Relaxed crystal structures

NiSi2P3 (I-4m2), relaxed in r2SCAN:
{"group": "I-4m2", "cell": {"a": 3.589, "c": 16.086}, "sites": [["Ni", "2a", 0, 0, 0], ["Si", "4e", 0, 0, 0.3391], ["P", "4f", 0, 0.5, 0.077], ["P", "2d", 0, 0.5, 0.75]]}

Li2NiCuP2 (P-4m2), relaxed in r2SCAN:
{"group": "P-4m2", "cell": {"a": 3.835, "c": 5.411}, "sites": [["Ni", "1a", 0, 0, 0], ["Cu", "1c", 0.5, 0.5, 0.5], ["Li", "1b", 0.5, 0.5, 0], ["Li", "1d", 0, 0, 0.5], ["P", "2g", 0, 0.5, 0.2358]]}

Li2NiCuP2 (P-4m2), relaxed in PBEsol:
{"group": "P-4m2", "cell": {"a": 3.807, "c": 5.373}, "sites": [["Ni", "1a", 0, 0, 0], ["Cu", "1c", 0.5, 0.5, 0.5], ["Li", "1b", 0.5, 0.5, 0], ["Li", "1d", 0, 0, 0.5], ["P", "2g", 0, 0.5, 0.2361]]}

Li3NiIr3Si (R-3m), relaxed in r2SCAN:
{"group": "R-3m", "cell": {"a": 8.054, "c": 4.993}, "sites": [["Si", "3a", 0, 0, 0], ["Ni", "3b", 0, 0, 0.5], ["Ir", "9d", 0.5, 0, 0.5], ["Li", "9e", 0.5, 0, 0]]}

Li2NiRu3Si2 (P-4m2), relaxed in r2SCAN:
{"group": "P-4m2", "cell": {"a": 4.016, "c": 5.742}, "sites": [["Ni", "1a", 0, 0, 0], ["Ru", "1b", 0.5, 0.5, 0], ["Ru", "1c", 0.5, 0.5, 0.5], ["Ru", "1d", 0, 0, 0.5], ["Si", "2g", 0, 0.5, 0.249], ["Li", "2g", 0, 0.5, 0.7608]]}

Li2NiRu3Si2 (R3m), relaxed in r2SCAN:
{"group": "R3m", "cell": {"a": 4.03, "c": 19.764}, "sites": [["Ni", "3a", 0, 0, 0], ["Si", "3a", 0, 0, 0.1259], ["Ru", "3a", 0, 0, 0.2529], ["Li", "3a", 0, 0, 0.3741], ["Ru", "3a", 0, 0, 0.4992], ["Si", "3a", 0, 0, 0.6232], ["Ru", "3a", 0, 0, 0.7456], ["Li", "3a", 0, 0, 0.8753]]}

LiTcNiSi (F-43m), relaxed in r2SCAN:
{"group": "F-43m", "cell": {"a": 5.673}, "sites": [["Si", "4a", 0, 0, 0], ["Li", "4b", 0.5, 0.5, 0.5], ["Ni", "4c", 0.25, 0.25, 0.25], ["Tc", "4d", 0.75, 0.75, 0.75]]}

Li2NiRu3Si2 (R-3m), relaxed in r2SCAN:
{"group": "R-3m", "cell": {"a": 4.066, "c": 19.875}, "sites": [["Ni", "3a", 0, 0, 0], ["Si", "6c", 0, 0, 0.1188], ["Ru", "6c", 0, 0, 0.2462], ["Li", "6c", 0, 0, 0.3719], ["Ru", "3b", 0, 0, 0.5]]}

Li2NiOs3Si2 (P-4m2), relaxed in r2SCAN:
{"group": "P-4m2", "cell": {"a": 4.036, "c": 5.759}, "sites": [["Ni", "1a", 0, 0, 0], ["Os", "1b", 0.5, 0.5, 0], ["Os", "1c", 0.5, 0.5, 0.5], ["Os", "1d", 0, 0, 0.5], ["Si", "2g", 0, 0.5, 0.249], ["Li", "2g", 0, 0.5, 0.7617]]}

Li2Fe3NiSi2 (P-4m2), no spin, relaxed in r2SCAN:
{"group": "P-4m2", "cell": {"a": 3.852, "c": 5.468}, "sites": [["Ni", "1a", 0, 0, 0], ["Fe", "1b", 0.5, 0.5, 0], ["Fe", "1c", 0.5, 0.5, 0.5], ["Fe", "1d", 0, 0, 0.5], ["Si", "2g", 0, 0.5, 0.2552], ["Li", "2g", 0, 0.5, 0.7542]]}
